Relaxed crystal structures

Rb2MnF4 (I4/mmm), relaxed in r2SCANh:
{"group": "I4/mmm", "cell": {"a": 4.216, "c": 13.817}, "sites": [["Rb", "4e", 0, 0, 0.3534], ["Mn", "2a", 0, 0, 0], ["F", "4c", 0, 0.5, 0], ["F", "4e", 0, 0, 0.1521]]}

Pb2MnF6 (Cmce), relaxed in r2SCAN+U:
{"group": "Cmce", "cell": {"a": 16.231, "b": 5.613, "c": 5.613}, "sites": [["Mn", "4a", 0, 0, 0], ["Pb", "8d", 0.3422, 0, 0], ["F", "8d", 0.129, 0, 0], ["F", "8f", 0, 0.3282, 0.1718], ["F", "8e", 0.25, 0.2487, 0.25]]}

Na4MnOF4 (R3m), relaxed in r2SCAN+U:
{"group": "R3m", "cell": {"a": 3.271, "c": 80.74}, "sites": [["Mn", "3a", 0, 0, 0], ["Mn", "3a", 0, 0, 0.3677], ["O", "3a", 0, 0, 0.3423], ["O", "3a", 0, 0, 0.0446], ["Na", "3a", 0, 0, 0.731], ["Na", "3a", 0, 0, 0.0971], ["Na", "3a", 0, 0, 0.4631], ["Na", "3a", 0, 0, 0.8291], ["Na", "3a", 0, 0, 0.1951], ["Na", "3a", 0, 0, 0.5611], ["Na", "3a", 0, 0, 0.9272], ["Na", "3a", 0, 0, 0.2932], ["F", "3a", 0, 0, 0.4138], ["F", "3a", 0, 0, 0.7799], ["F", "3a", 0, 0, 0.1459], ["F", "3a", 0, 0, 0.5119], ["F", "3a", 0, 0, 0.8779], ["F", "3a", 0, 0, 0.2439], ["F", "3a", 0, 0, 0.61], ["F", "3a", 0, 0, 0.9751]]}

Na4MnOF4 (P3m1), relaxed in r2SCAN+U:
{"group": "P3m1", "cell": {"a": 3.27, "c": 26.914}, "sites": [["Mn", "1a", 0, 0, 0], ["Mn", "1b", "1/3", "2/3", 0.1027], ["O", "1b", "1/3", "2/3", 0.0266], ["O", "1c", "2/3", "1/3", 0.1336], ["Na", "1a", 0, 0, 0.1928], ["Na", "1c", "2/3", "1/3", 0.2909], ["Na", "1b", "1/3", "2/3", 0.389], ["Na", "1a", 0, 0, 0.4871], ["Na", "1c", "2/3", "1/3", 0.5851], ["Na", "1b", "1/3", "2/3", 0.6832], ["Na", "1a", 0, 0, 0.7813], ["Na", "1c", "2/3", "1/3", 0.8795], ["F", "1b", "1/3", "2/3", 0.2413], ["F", "1a", 0, 0, 0.3394], ["F", "1c", "2/3", "1/3", 0.4374], ["F", "1b", "1/3", "2/3", 0.5355], ["F", "1a", 0, 0, 0.6336], ["F", "1c", "2/3", "1/3", 0.7316], ["F", "1b", "1/3", "2/3", 0.8297], ["F", "1a", 0, 0, 0.9254]]}

Na4MnOF4 (Cm), relaxed in r2SCAN+U:
{"group": "Cm", "cell": {"a": 5.652, "b": 3.21, "c": 26.635, "beta": 93.01}, "sites": [["Na", "2a", 0, 0, 0], ["Na", "2a", 0.0695, 0, 0.3001], ["Na", "2a", 0.1391, 0, 0.6002], ["Na", "2a", 0.3102, 0, 0.8999], ["Na", "2a", 0.3796, 0, 0.2001], ["Na", "2a", 0.4495, 0, 0.5001], ["Na", "2a", 0.6897, 0, 0.1], ["Na", "2a", 0.7595, 0, 0.4001], ["Mn", "2a", 0.5759, 0, 0.7896], ["Mn", "2a", 0.8243, 0, 0.6919], ["O", "2a", 0.2417, 0, 0.7583], ["O", "2a", 0.49, 0, 0.659], ["F", "2a", 0.0342, 0, 0.1492], ["F", "2a", 0.1041, 0, 0.4493], ["F", "2a", 0.3445, 0, 0.0492], ["F", "2a", 0.4141, 0, 0.3493], ["F", "2a", 0.6548, 0, 0.9492], ["F", "2a", 0.7241, 0, 0.2493], ["F", "2a", 0.7941, 0, 0.5493], ["F", "2a", 0.9684, 0, 0.85]]}
